Relaxed structures from a DFT study of H2 adsorbed on Rh(111) precovered with 2.5 (EtCp) per nm²

They can include metastable forms and reference structures, such as a clean host or a free molecule. Learned potentials proposed many of the starting structures, and made any amorphous part.

A slab (C28H38Rh100), relaxed in rev-vdW-DF2 with the first 50 atoms held:
166
Lattice="13.4753 0 0 -6.7377 11.67 0 0 0 25" pbc="T T F"
Rh 0 1.556 6
Rh 2.695 1.556 6
Rh 5.39 1.556 6
Rh 8.085 1.556 6
Rh 10.78 1.556 6
Rh -1.347 3.89 6
Rh 1.348 3.89 6
Rh 4.043 3.89 6
Rh 6.738 3.89 6
Rh 9.433 3.89 6
Rh -2.695 6.224 6
Rh 0 6.224 6
Rh 2.695 6.224 6
Rh 5.39 6.224 6
Rh 8.085 6.224 6
Rh -4.043 8.558 6
Rh -1.347 8.558 6
Rh 1.348 8.558 6
Rh 4.043 8.558 6
Rh 6.738 8.558 6
Rh -5.39 10.892 6
Rh -2.695 10.892 6
Rh 0 10.892 6
Rh 2.695 10.892 6
Rh 5.39 10.892 6
Rh 1.348 0.778 8.2
Rh 4.043 0.778 8.2
Rh 6.738 0.778 8.2
Rh 9.433 0.778 8.2
Rh 12.128 0.778 8.2
Rh 0 3.112 8.2
Rh 2.695 3.112 8.2
Rh 5.39 3.112 8.2
Rh 8.085 3.112 8.2
Rh 10.78 3.112 8.2
Rh -1.347 5.446 8.2
Rh 1.348 5.446 8.2
Rh 4.043 5.446 8.2
Rh 6.738 5.446 8.2
Rh 9.433 5.446 8.2
Rh -2.695 7.78 8.2
Rh 0 7.78 8.2
Rh 2.695 7.78 8.2
Rh 5.39 7.78 8.2
Rh 8.085 7.78 8.2
Rh -4.043 10.114 8.2
Rh -1.347 10.114 8.2
Rh 1.348 10.114 8.2
Rh 4.043 10.114 8.2
Rh 6.738 10.114 8.2
Rh 6.736 11.669 10.346
Rh 2.692 0.016 10.369
Rh 5.39 0.016 10.374
Rh 8.088 0.008 10.358
Rh 10.778 0.009 10.378
Rh 1.358 2.337 10.37
Rh 4.045 2.333 10.371
Rh 6.737 2.328 10.389
Rh 9.432 2.334 10.374
Rh 12.112 2.328 10.372
Rh 0 4.671 10.369
Rh 2.702 4.677 10.384
Rh 5.389 4.661 10.363
Rh 8.091 4.667 10.406
Rh 10.761 4.662 10.365
Rh -1.347 6.99 10.36
Rh 1.348 7.005 10.371
Rh 4.029 6.991 10.372
Rh 6.739 7 10.374
Rh 9.419 7.002 10.377
Rh -2.702 9.334 10.37
Rh 0.008 9.337 10.368
Rh 2.684 9.337 10.378
Rh 5.395 9.322 10.381
Rh 8.084 9.329 10.373
Rh 0 1.577 12.524
Rh -1.337 3.909 12.499
Rh 1.316 3.882 12.494
Rh 6.726 3.892 12.493
Rh -2.684 6.228 12.503
Rh 5.362 6.209 12.504
Rh 4.045 8.547 12.509
Rh -1.38 8.571 12.499
Rh -5.377 10.901 12.534
Rh -2.708 10.866 12.495
Rh 0.003 10.895 12.504
Rh 2.666 10.893 12.527
Rh 8.086 1.545 12.593
Rh 4.049 3.893 12.592
Rh -0.034 6.226 12.617
Rh -4.037 8.559 12.63
Rh 5.396 10.897 12.553
Rh 5.39 1.536 12.731
Rh 2.688 1.558 12.696
Rh 10.797 1.555 12.721
Rh 9.443 3.887 12.704
Rh 2.678 6.225 12.7
Rh 8.067 6.212 12.69
Rh 1.312 8.579 12.706
Rh 6.727 8.566 12.683
H -0.002 0.025 13.517
H 4.083 10.111 13.51
C 8.571 1.836 14.63
C 4.026 3.346 14.633
C 3.284 1.093 14.727
C 9.904 1.214 14.706
C 5.198 2.45 14.712
C 2.842 2.458 14.684
C 8.808 3.297 14.687
C 10.226 3.535 14.726
C 1.755 5.955 14.68
C 7.239 6.518 14.694
C 0.396 6.551 14.664
C 8.658 6.762 14.685
C 2.746 6.996 14.726
C 6.557 7.828 14.7
C 0.622 8.021 14.687
C -4.561 8.227 14.678
C 2.031 8.29 14.734
C 7.567 8.846 14.686
C 4.769 1.073 14.773
C 10.924 2.226 14.782
H 10.051 0.196 15.074
H 2.685 0.275 15.133
H -0.481 2.695 15.14
H 1.867 2.784 15.051
H 6.15 2.801 15.111
H 8.07 3.988 15.096
H 10.684 4.434 15.135
H 1.913 4.953 15.078
H 6.76 5.623 15.096
H 9.391 6.069 15.102
H 5.554 7.97 15.104
H -0.136 8.709 15.069
H 2.475 9.201 15.137
H 7.408 9.86 15.059
H -1.634 10.665 15.147
H 7.758 1.401 15.215
H 4.036 4.285 15.2
H 3.74 6.874 15.16
H -0.177 11.63 15.233
H -1.642 6.358 15.315
H 12.557 1.01 15.431
H -0.685 4.877 15.436
H -2.522 8.412 15.353
H -3.493 9.875 15.513
C -1.246 11.634 15.501
C 12.204 2.046 15.559
C -0.648 5.967 15.595
C -3.523 8.782 15.634
C 5.327 0.074 17.024
C 12.005 2.35 17.052
C -0.36 6.273 17.073
C -3.82 8.432 17.101
H -1.804 3.386 17.212
H 4.264 0.045 17.312
H -3.802 7.343 17.264
H -0.352 7.359 17.259
H 5.751 1.018 17.401
H 0.621 5.873 17.375
H -4.813 8.8 17.402
H 11.247 1.683 17.49
H -0.899 10.912 17.532
H -0.53 2.209 17.607
H -1.124 5.826 17.726
H -3.072 8.885 17.77

A slab (C28H38Rh100), relaxed in rev-vdW-DF2 with the first 50 atoms held:
166
Lattice="13.4753 0 0 -6.7377 11.67 0 0 0 25" pbc="T T F"
Rh 0 1.556 6
Rh 2.695 1.556 6
Rh 5.39 1.556 6
Rh 8.085 1.556 6
Rh 10.78 1.556 6
Rh -1.347 3.89 6
Rh 1.348 3.89 6
Rh 4.043 3.89 6
Rh 6.738 3.89 6
Rh 9.433 3.89 6
Rh -2.695 6.224 6
Rh 0 6.224 6
Rh 2.695 6.224 6
Rh 5.39 6.224 6
Rh 8.085 6.224 6
Rh -4.043 8.558 6
Rh -1.347 8.558 6
Rh 1.348 8.558 6
Rh 4.043 8.558 6
Rh 6.738 8.558 6
Rh -5.39 10.892 6
Rh -2.695 10.892 6
Rh 0 10.892 6
Rh 2.695 10.892 6
Rh 5.39 10.892 6
Rh 1.348 0.778 8.2
Rh 4.043 0.778 8.2
Rh 6.738 0.778 8.2
Rh 9.433 0.778 8.2
Rh 12.128 0.778 8.2
Rh 0 3.112 8.2
Rh 2.695 3.112 8.2
Rh 5.39 3.112 8.2
Rh 8.085 3.112 8.2
Rh 10.78 3.112 8.2
Rh -1.347 5.446 8.2
Rh 1.348 5.446 8.2
Rh 4.043 5.446 8.2
Rh 6.738 5.446 8.2
Rh 9.433 5.446 8.2
Rh -2.695 7.78 8.2
Rh 0 7.78 8.2
Rh 2.695 7.78 8.2
Rh 5.39 7.78 8.2
Rh 8.085 7.78 8.2
Rh -4.043 10.114 8.2
Rh -1.347 10.114 8.2
Rh 1.348 10.114 8.2
Rh 4.043 10.114 8.2
Rh 6.738 10.114 8.2
Rh 2.697 0.008 10.375
Rh 5.402 0.004 10.385
Rh 10.773 0.005 10.389
Rh 13.466 0 10.351
Rh 1.358 2.321 10.368
Rh 4.043 2.337 10.374
Rh 6.729 2.338 10.363
Rh 9.432 2.329 10.374
Rh 12.118 2.338 10.373
Rh -0.005 4.665 10.37
Rh 2.711 4.661 10.368
Rh 5.383 4.674 10.395
Rh 8.088 4.669 10.403
Rh 10.771 4.657 10.372
Rh -1.355 7.001 10.356
Rh 1.352 7.008 10.375
Rh 4.055 7 10.357
Rh 6.738 6.999 10.377
Rh 9.418 6.992 10.361
Rh -2.694 9.337 10.361
Rh 0.004 9.335 10.368
Rh 2.684 9.326 10.379
Rh 5.399 9.334 10.388
Rh 8.071 9.33 10.368
Rh 1.331 11.664 10.375
Rh 8.051 1.54 12.511
Rh 0.017 1.558 12.501
Rh 1.318 3.899 12.492
Rh 6.732 3.885 12.494
Rh -2.687 6.233 12.499
Rh -0.004 6.195 12.503
Rh 2.703 6.231 12.505
Rh 4.022 8.544 12.5
Rh -4.024 8.567 12.493
Rh -5.387 10.911 12.502
Rh -2.726 10.877 12.489
Rh 2.683 10.886 12.497
Rh 5.389 1.565 12.593
Rh -1.346 3.904 12.623
Rh 5.383 6.249 12.625
Rh -1.369 8.534 12.575
Rh 5.381 10.889 12.62
Rh 10.782 1.546 12.675
Rh 2.678 1.554 12.709
Rh 4.026 3.912 12.736
Rh 9.41 3.874 12.688
Rh 8.094 6.233 12.685
Rh 1.351 8.531 12.735
Rh 6.754 8.583 12.72
Rh -0.008 10.879 12.72
H 4.944 10.809 14.214
H 5.882 11.1 14.183
C 4.898 1.824 14.634
C 5.949 6.568 14.649
C -0.942 8.749 14.617
C 3.531 1.253 14.692
C 10.089 1.761 14.696
C 11.47 2.156 14.671
C 2.578 2.326 14.737
C 9.274 2.992 14.693
C 4.719 3.288 14.713
C -1.897 3.634 14.668
C 10.173 4.116 14.681
C 7.312 5.989 14.683
C 8.271 7.062 14.698
C 6.138 8.032 14.721
C 0.414 8.17 14.692
C -0.758 10.214 14.687
C 3.315 3.616 14.779
C 7.543 8.349 14.757
C 1.393 9.224 14.797
C 0.647 10.509 14.758
H 12.289 1.536 15.044
H 3.321 0.249 15.068
H 9.726 0.82 15.113
H 1.571 2.228 15.148
H 8.259 3.007 15.096
H 5.503 3.936 15.109
H 1.721 4.999 15.143
H 7.509 4.995 15.085
H 9.929 5.089 15.107
H 9.288 6.987 15.09
H 0.594 7.158 15.065
H 5.368 8.69 15.125
H -1.539 10.87 15.067
H 5.713 1.358 15.203
H -1.77 8.275 15.158
H -4.279 9.645 15.175
H 1.055 11.419 15.205
H 3.314 5.714 15.253
H 5.164 6.111 15.26
H 3.155 8.13 15.319
H 3.361 9.888 15.33
H -5.846 10.45 15.254
H -0.845 5.364 15.384
H 0.081 3.861 15.45
C 2.743 4.808 15.508
C -5.325 9.511 15.507
C -0.918 4.288 15.623
C 2.662 9.077 15.597
C 2.731 4.602 17.03
C 8.104 9.281 17.025
C -1.315 4.103 17.096
C 2.389 9.101 17.109
H 2.136 3.718 17.308
H -2.3 4.548 17.304
H 8.64 8.361 17.304
H -1.369 3.035 17.361
H 3.752 4.454 17.416
H 1.719 8.277 17.399
H 7.066 9.183 17.377
H 1.911 10.044 17.413
H 2.297 5.477 17.539
H -4.905 10.121 17.562
H 3.326 8.996 17.677
H -0.58 4.58 17.762

A slab (C28H38Rh100), relaxed in rev-vdW-DF2 with the first 50 atoms held:
166
Lattice="13.4753 0 0 -6.7377 11.67 0 0 0 25" pbc="T T F"
Rh 0 1.556 6
Rh 2.695 1.556 6
Rh 5.39 1.556 6
Rh 8.085 1.556 6
Rh 10.78 1.556 6
Rh -1.347 3.89 6
Rh 1.348 3.89 6
Rh 4.043 3.89 6
Rh 6.738 3.89 6
Rh 9.433 3.89 6
Rh -2.695 6.224 6
Rh 0 6.224 6
Rh 2.695 6.224 6
Rh 5.39 6.224 6
Rh 8.085 6.224 6
Rh -4.043 8.558 6
Rh -1.347 8.558 6
Rh 1.348 8.558 6
Rh 4.043 8.558 6
Rh 6.738 8.558 6
Rh -5.39 10.892 6
Rh -2.695 10.892 6
Rh 0 10.892 6
Rh 2.695 10.892 6
Rh 5.39 10.892 6
Rh 1.348 0.778 8.2
Rh 4.043 0.778 8.2
Rh 6.738 0.778 8.2
Rh 9.433 0.778 8.2
Rh 12.128 0.778 8.2
Rh 0 3.112 8.2
Rh 2.695 3.112 8.2
Rh 5.39 3.112 8.2
Rh 8.085 3.112 8.2
Rh 10.78 3.112 8.2
Rh -1.347 5.446 8.2
Rh 1.348 5.446 8.2
Rh 4.043 5.446 8.2
Rh 6.738 5.446 8.2
Rh 9.433 5.446 8.2
Rh -2.695 7.78 8.2
Rh 0 7.78 8.2
Rh 2.695 7.78 8.2
Rh 5.39 7.78 8.2
Rh 8.085 7.78 8.2
Rh -4.043 10.114 8.2
Rh -1.347 10.114 8.2
Rh 1.348 10.114 8.2
Rh 4.043 10.114 8.2
Rh 6.738 10.114 8.2
Rh -5.389 9.334 10.336
Rh 5.398 -0.001 10.377
Rh 1.344 2.335 10.361
Rh 4.056 2.331 10.354
Rh 6.742 2.337 10.396
Rh 9.432 2.327 10.394
Rh 12.105 2.328 10.369
Rh -0.007 4.685 10.373
Rh 2.702 4.681 10.367
Rh 5.411 4.655 10.366
Rh 8.086 4.664 10.374
Rh 10.77 4.662 10.356
Rh -1.337 6.999 10.381
Rh 1.351 7.008 10.374
Rh 4.037 6.999 10.382
Rh 6.751 6.99 10.367
Rh 9.426 6.998 10.371
Rh -2.681 9.35 10.377
Rh 2.682 9.341 10.381
Rh 5.379 9.344 10.374
Rh 0.01 9.35 10.392
Rh -4.031 11.66 10.361
Rh 1.342 11.665 10.397
Rh 4.035 11.666 10.377
Rh 6.716 11.662 10.368
Rh 0.018 1.576 12.497
Rh 2.661 1.567 12.503
Rh 8.08 1.556 12.495
Rh -1.359 3.896 12.508
Rh 1.349 3.857 12.501
Rh 4.042 3.878 12.502
Rh -2.681 6.237 12.507
Rh 5.383 6.227 12.495
Rh -1.368 8.542 12.499
Rh 4.073 8.54 12.496
Rh -4.061 8.568 12.504
Rh 6.756 8.571 12.501
Rh -5.396 10.879 12.495
Rh 5.362 1.57 12.58
Rh 9.445 3.909 12.592
Rh 1.362 8.545 12.601
Rh 2.699 10.884 12.595
Rh 10.795 1.564 12.71
Rh 6.731 3.905 12.721
Rh -0.012 6.206 12.73
Rh 2.713 6.197 12.689
Rh 8.093 6.262 12.72
Rh -2.74 10.885 12.703
Rh -0.022 10.886 12.739
Rh 5.414 10.879 12.724
C 5.279 1.081 14.623
C 8.989 4.217 14.632
C 1.453 7.946 14.634
C 3.188 11.143 14.633
C 4.087 0.213 14.671
C 6.442 0.17 14.708
C 10.12 0.938 14.692
C 11.528 1.225 14.735
C 7.617 3.66 14.7
C 6.672 4.743 14.743
C 2.088 5.661 14.713
C 8.825 5.683 14.699
C 2.594 7.005 14.686
C 0.237 7.106 14.709
C 4.544 10.558 14.705
C 0.604 5.713 14.763
C 7.425 6.022 14.775
C -2.252 10.501 14.77
C -0.77 10.486 14.757
C 5.53 11.608 14.773
H 3.118 0.578 15.017
H 7.402 0.484 15.118
H 9.357 1.608 15.086
H 7.412 2.67 15.105
H 2.642 4.804 15.102
H 9.62 6.338 15.067
H 3.571 7.298 15.076
H -0.709 7.481 15.107
H 4.723 9.549 15.088
H 0.786 0.62 15.165
H 5.272 2.03 15.171
H 11.956 2.138 15.155
H 0.17 3.665 15.216
H 9.801 3.748 15.201
H -1.248 4.727 15.221
H 5.666 4.665 15.163
H 5.857 7.426 15.175
H 7.481 8.117 15.225
H -2.752 8.448 15.166
H 1.519 8.867 15.222
H -0.22 9.672 15.225
H 7.322 10.534 15.248
H 2.376 10.688 15.21
H -4.111 9.566 15.268
C -0.185 4.668 15.516
C 6.891 7.227 15.508
C -3.042 9.456 15.518
C -6.634 11.492 15.511
H 2.458 2.588 16.054
H 2.546 2.533 16.8
C -0.053 4.843 17.037
C 6.929 7.035 17.032
C -2.844 9.562 17.038
C 6.652 11.586 17.032
H 12.936 0.878 17.318
H 6.323 6.169 17.34
H -1.788 9.422 17.315
H 1.001 4.794 17.352
H -0.455 5.816 17.357
H 7.959 6.866 17.38
H -3.158 10.552 17.404
H 5.994 10.782 17.398
H 6.536 7.925 17.547
H -0.604 4.054 17.571
H -3.439 8.799 17.563
H -5.856 11.499 17.551

A slab (C28H38Rh100), relaxed in rev-vdW-DF2 with the first 50 atoms held:
166
Lattice="13.4753 0 0 -6.7377 11.67 0 0 0 25" pbc="T T F"
Rh 0 1.556 6
Rh 2.695 1.556 6
Rh 5.39 1.556 6
Rh 8.085 1.556 6
Rh 10.78 1.556 6
Rh -1.347 3.89 6
Rh 1.348 3.89 6
Rh 4.043 3.89 6
Rh 6.738 3.89 6
Rh 9.433 3.89 6
Rh -2.695 6.224 6
Rh 0 6.224 6
Rh 2.695 6.224 6
Rh 5.39 6.224 6
Rh 8.085 6.224 6
Rh -4.043 8.558 6
Rh -1.347 8.558 6
Rh 1.348 8.558 6
Rh 4.043 8.558 6
Rh 6.738 8.558 6
Rh -5.39 10.892 6
Rh -2.695 10.892 6
Rh 0 10.892 6
Rh 2.695 10.892 6
Rh 5.39 10.892 6
Rh 1.348 0.778 8.2
Rh 4.043 0.778 8.2
Rh 6.738 0.778 8.2
Rh 9.433 0.778 8.2
Rh 12.128 0.778 8.2
Rh 0 3.112 8.2
Rh 2.695 3.112 8.2
Rh 5.39 3.112 8.2
Rh 8.085 3.112 8.2
Rh 10.78 3.112 8.2
Rh -1.347 5.446 8.2
Rh 1.348 5.446 8.2
Rh 4.043 5.446 8.2
Rh 6.738 5.446 8.2
Rh 9.433 5.446 8.2
Rh -2.695 7.78 8.2
Rh 0 7.78 8.2
Rh 2.695 7.78 8.2
Rh 5.39 7.78 8.2
Rh 8.085 7.78 8.2
Rh -4.043 10.114 8.2
Rh -1.347 10.114 8.2
Rh 1.348 10.114 8.2
Rh 4.043 10.114 8.2
Rh 6.738 10.114 8.2
Rh -1.347 11.668 10.336
Rh 2.684 0.008 10.374
Rh 8.099 0.016 10.377
Rh 10.792 0.014 10.393
Rh 13.464 0.005 10.381
Rh 1.34 2.329 10.377
Rh 4.02 2.326 10.368
Rh 6.749 2.323 10.359
Rh 9.441 2.334 10.377
Rh 12.122 2.329 10.398
Rh -2.691 4.672 10.396
Rh 0 4.66 10.394
Rh 2.671 4.663 10.37
Rh 5.387 4.668 10.36
Rh 8.099 4.665 10.353
Rh -4.021 6.99 10.366
Rh -1.346 6.998 10.374
Rh 1.338 6.996 10.356
Rh 4.035 7.016 10.369
Rh 6.744 7.016 10.367
Rh -2.681 9.325 10.366
Rh -0.006 9.332 10.371
Rh 2.706 9.334 10.382
Rh 5.393 9.341 10.374
Rh 8.078 9.331 10.385
Rh 5.384 1.543 12.494
Rh -1.351 3.89 12.495
Rh 4.059 3.908 12.496
Rh 6.702 3.901 12.497
Rh 2.685 6.231 12.514
Rh 5.38 6.192 12.497
Rh 8.084 6.214 12.5
Rh -4.049 8.561 12.497
Rh 1.361 8.572 12.507
Rh -5.361 10.872 12.499
Rh -2.677 10.904 12.5
Rh -0.017 10.904 12.504
Rh 2.674 10.879 12.498
Rh 0.004 1.549 12.596
Rh 9.408 3.906 12.58
Rh 0.016 6.243 12.586
Rh 5.408 10.877 12.604
Rh 2.718 1.54 12.723
Rh 10.758 1.55 12.742
Rh 8.04 1.554 12.705
Rh 1.364 3.897 12.712
Rh -2.698 6.24 12.725
Rh 4.032 8.542 12.708
Rh 6.758 8.529 12.713
Rh -1.339 8.597 12.715
C 0.495 1.814 14.635
C 9.334 3.427 14.624
C -0.419 6.559 14.628
C 5.477 10.262 14.634
C 1.845 1.217 14.704
C 10.488 2.504 14.709
C 8.132 2.571 14.672
C 0.703 3.279 14.696
C 2.114 3.552 14.736
C -1.787 5.995 14.7
C -2.736 7.074 14.747
C -0.589 8.025 14.691
C 4.667 8.03 14.733
C 6.622 9.33 14.708
C 4.267 9.411 14.694
C 8.516 1.185 14.772
C 9.999 1.154 14.759
C 2.841 2.257 14.772
H 7.66 6.412 14.786
C 6.148 7.968 14.777
C -1.989 8.357 14.773
H 7.165 2.949 15.015
H 2.015 0.206 15.083
H 11.45 2.81 15.121
H 4.859 2.881 15.141
H -0.053 3.953 15.095
H 2.554 4.463 15.149
H -1.986 5.004 15.105
H 4.041 7.229 15.126
H 0.205 8.684 15.052
H 7.587 9.637 15.119
H 3.31 9.772 15.075
H 10.539 0.334 15.226
H -0.32 1.363 15.212
H 9.338 4.376 15.173
H 5.485 5.238 15.218
H 0.403 6.095 15.186
H -3.734 6.994 15.181
H -3.564 9.755 15.172
H -1.941 10.45 15.227
H 1.267 10.807 15.17
H 5.53 11.183 15.224
H 6.652 0.263 15.271
H 4.595 1.138 15.266
C 7.719 0.146 15.521
C 4.15 2.118 15.508
C 6.912 6.858 15.481
C -2.528 9.559 15.507
C 6.046 5.729 16.034
H 7.501 7.316 16.299
H 6.677 4.965 16.515
H 5.326 6.093 16.783
C 7.916 0.251 17.041
C 3.974 2.254 17.028
H 1.673 7.777 16.988
H 2.355 8.093 16.959
C -2.494 9.365 17.031
H 8.971 0.104 17.319
H 3.561 3.239 17.294
H -3.095 8.494 17.336
H 7.607 1.242 17.409
H 3.287 1.485 17.415
H -1.463 9.2 17.381
H 4.94 2.14 17.544
H -2.892 10.252 17.547
H 0.581 11.159 17.566

A slab (C28H38Rh100), relaxed in rev-vdW-DF2 with the first 50 atoms held:
166
Lattice="13.4753 0 0 -6.7377 11.67 0 0 0 27.5" pbc="T T F"
Rh 0 1.556 6
Rh 2.695 1.556 6
Rh 5.39 1.556 6
Rh 8.085 1.556 6
Rh 10.78 1.556 6
Rh -1.347 3.89 6
Rh 1.348 3.89 6
Rh 4.043 3.89 6
Rh 6.738 3.89 6
Rh 9.433 3.89 6
Rh -2.695 6.224 6
Rh 0 6.224 6
Rh 2.695 6.224 6
Rh 5.39 6.224 6
Rh 8.085 6.224 6
Rh -4.043 8.558 6
Rh -1.347 8.558 6
Rh 1.348 8.558 6
Rh 4.043 8.558 6
Rh 6.738 8.558 6
Rh -5.39 10.892 6
Rh -2.695 10.892 6
Rh 0 10.892 6
Rh 2.695 10.892 6
Rh 5.39 10.892 6
Rh 1.348 0.778 8.2
Rh 4.043 0.778 8.2
Rh 6.738 0.778 8.2
Rh 9.433 0.778 8.2
Rh 12.128 0.778 8.2
Rh 0 3.112 8.2
Rh 2.695 3.112 8.2
Rh 5.39 3.112 8.2
Rh 8.085 3.112 8.2
Rh 10.78 3.112 8.2
Rh -1.347 5.446 8.2
Rh 1.348 5.446 8.2
Rh 4.043 5.446 8.2
Rh 6.738 5.446 8.2
Rh 9.433 5.446 8.2
Rh -2.695 7.78 8.2
Rh 0 7.78 8.2
Rh 2.695 7.78 8.2
Rh 5.39 7.78 8.2
Rh 8.085 7.78 8.2
Rh -4.043 10.114 8.2
Rh -1.347 10.114 8.2
Rh 1.348 10.114 8.2
Rh 4.043 10.114 8.2
Rh 6.738 10.114 8.2
Rh 8.084 4.668 10.336
Rh -1.347 2.336 10.359
Rh 1.368 2.33 10.369
Rh 4.036 2.328 10.386
Rh 6.744 2.313 10.372
Rh 9.42 2.33 10.365
Rh -2.694 4.691 10.367
Rh 0.006 4.691 10.369
Rh 2.695 4.679 10.356
Rh 5.389 4.676 10.371
Rh -4.028 7.005 10.369
Rh -1.343 7.01 10.378
Rh 1.346 7.007 10.394
Rh 4.042 7 10.373
Rh 6.723 6.999 10.37
Rh -5.393 9.343 10.381
Rh -2.683 9.345 10.38
Rh -0.001 9.345 10.401
Rh 2.696 9.329 10.393
Rh 5.37 9.325 10.367
Rh -6.73 11.656 10.362
Rh -4.039 11.667 10.377
Rh -1.338 11.653 10.393
Rh 1.344 11.664 10.377
Rh 4.034 11.66 10.356
Rh -0.032 1.568 12.496
Rh 5.386 1.583 12.498
Rh 10.806 1.581 12.504
Rh -1.346 3.864 12.495
Rh 1.353 3.894 12.502
Rh 4.042 3.873 12.508
Rh 6.752 3.901 12.5
Rh 9.421 3.902 12.501
Rh 8.086 6.202 12.498
Rh -4.077 8.539 12.494
Rh 1.346 8.56 12.495
Rh 6.741 8.564 12.497
Rh 5.379 10.898 12.505
Rh 2.7 6.203 12.595
Rh -1.361 8.56 12.595
Rh -2.716 10.885 12.6
Rh 2.719 10.908 12.576
Rh 2.683 1.575 12.732
Rh 8.103 1.596 12.706
Rh -2.722 6.208 12.726
Rh -0.004 6.208 12.709
Rh 5.415 6.2 12.715
Rh 4.056 8.555 12.719
Rh -5.426 10.887 12.691
Rh 0.005 10.915 12.746
C 3.202 6.443 14.634
C -1.384 8.007 14.634
C -3.286 11.112 14.635
C 2.343 11.221 14.621
C 1.152 0.031 14.713
C 3.328 0.916 14.711
C 8.933 1.019 14.672
C -0.657 5.747 14.736
C 4.555 5.853 14.698
C -2.566 7.121 14.705
C -0.209 7.112 14.69
C 3.403 7.91 14.7
C 4.813 8.189 14.741
C -4.671 10.592 14.687
C 0.971 10.675 14.708
C 6.777 0.098 14.763
C 1.937 1.291 14.764
C 7.538 1.37 14.776
C -2.141 5.743 14.774
C 5.546 6.899 14.77
H 9.743 1.669 15.016
H 4.125 1.549 15.11
H 4.727 4.838 15.066
H 0.752 7.443 15.082
H -3.529 7.467 15.088
H 2.647 8.582 15.105
H -4.903 9.599 15.077
H 0.76 9.687 15.119
H -6.607 11.651 15.098
H 5.797 0.032 15.231
H 0.389 2.714 15.165
H 6.004 2.818 15.173
H 10.965 3.675 15.194
H 9.52 4.695 15.226
H -0.076 4.924 15.156
H 7.339 5.81 15.213
H 2.39 5.972 15.202
H 7.544 7.564 15.165
H -1.377 8.939 15.21
H 5.248 9.101 15.16
H -2.522 10.598 15.226
H 3.168 10.75 15.168
H 2.03 3.377 15.253
H 7.646 3.454 15.253
C 1.416 2.495 15.51
C 7.027 2.58 15.518
C 10.585 4.663 15.514
C 6.86 6.763 15.5
C 1.422 2.272 17.03
C 7.037 2.373 17.04
C -2.755 4.811 17.037
C 6.683 6.824 17.025
H 0.798 1.409 17.306
H 6.408 1.518 17.332
H 6.23 7.777 17.336
H 2.442 2.083 17.397
H 8.058 2.176 17.402
H -1.702 4.745 17.352
H -3.148 5.783 17.375
H 6.032 6.01 17.379
H 7.655 6.727 17.532
H 1.028 3.156 17.555
H 6.657 3.267 17.557
H 10.16 4.019 17.555
H 11.349 1.931 18.793
H 11.743 1.302 18.907
